Relaxed point defects in Sc5As4Te (Immm)

Each is one defect in a periodic cell, named by the atoms that it adds and removes. Nearby atoms may have rearranged, and its site needn't be the most stable one. Unless it was free, the lattice is the bulk crystal's, which may come from another functional.

One interstitial O atom (As32OSc40Te8), relaxed in LDA with the lattice free:
81
Lattice="0 5.4393 -19.3024 7.6696 0.0177 19.3075 0 -0.0354 -38.6149" pbc="T T T"
As 1.863 5.348 -52.179
Te 1.85 5.381 -48.274
Sc 1.918 2.702 -40.763
Sc 0.003 -0.028 -38.625
Te 0.014 2.702 -38.61
Te 3.844 2.701 -38.609
Sc 1.941 2.695 -36.448
Sc 0.03 -0.028 -34.832
As 3.848 2.691 -34.657
As 1.973 5.366 -32.871
Sc 1.865 2.642 -32.809
Sc 5.753 2.797 -32.658
Sc 4.049 5.238 -31.113
Sc 7.456 5.238 -31.113
Sc 0.03 5.328 -31.113
O 5.753 4.049 -31.011
As 3.595 2.487 -30.88
Sc 5.753 2.877 -29.267
Te 1.986 5.398 -28.967
Sc 1.857 2.675 -28.892
As 3.86 2.716 -27.057
As 7.646 2.716 -27.057
Sc 3.822 -0.001 -26.809
Sc 0.036 -0.02 -26.72
Sc 1.936 2.719 -25.12
Sc 5.753 2.723 -25.131
As 1.945 -0.006 -24.988
As 0.011 2.723 -23.228
As 3.842 2.721 -23.23
As 7.664 2.721 -23.23
Sc 0.005 -0.009 -23.118
Sc 3.852 -0.005 -23.121
Sc 1.919 2.72 -21.456
Sc 5.753 2.719 -21.454
As 1.92 -0.009 -21.227
As 5.753 -0.006 -21.223
Sc 3.834 -0.011 -19.318
Te 3.822 2.719 -19.303
As 1.9 -0.01 -17.402
As 5.753 -0.006 -17.418
Sc 5.753 2.741 -17.186
Sc 1.896 2.713 -17.14
Sc 0.022 -0.015 -15.456
Sc 3.807 -0.011 -15.524
As 3.843 2.728 -15.41
As 7.663 2.728 -15.41
As 5.753 0.165 -13.834
Sc 1.971 2.66 -13.501
Sc 5.753 2.769 -13.49
Sc 3.806 5.345 -11.805
As 0.241 2.505 -11.573
As 3.871 2.64 -11.565
As 7.635 2.64 -11.565
Sc 1.979 2.692 -9.585
Sc 5.753 2.836 -9.638
Te 5.753 0.141 -9.4
As 3.85 2.75 -7.678
As 7.656 2.75 -7.678
Sc 0.014 0.017 -7.502
Sc 3.8 -0.002 -7.413
Sc 1.9 2.737 -5.812
Sc 5.753 2.753 -5.778
As 1.891 0.012 -5.681
As 5.753 0.015 -5.674
As 3.825 2.74 -3.921
Sc 3.831 0.009 -3.811
Sc 5.753 2.738 -2.154
As 1.916 0.008 -1.92
As 5.753 0.01 -1.92
Sc 3.846 0.009 -0.013
Sc 7.66 0.009 -0.013
Te 7.662 2.736 0.006
As 1.936 0.008 1.905
As 5.753 0.015 1.942
Sc 5.753 2.744 2.176
Sc 3.814 0.003 3.851
As 7.658 2.726 3.958
As 5.753 0.045 5.732
Te 5.753 0.136 9.651
As 5.753 0.034 13.582
Sc 7.654 0.03 15.494
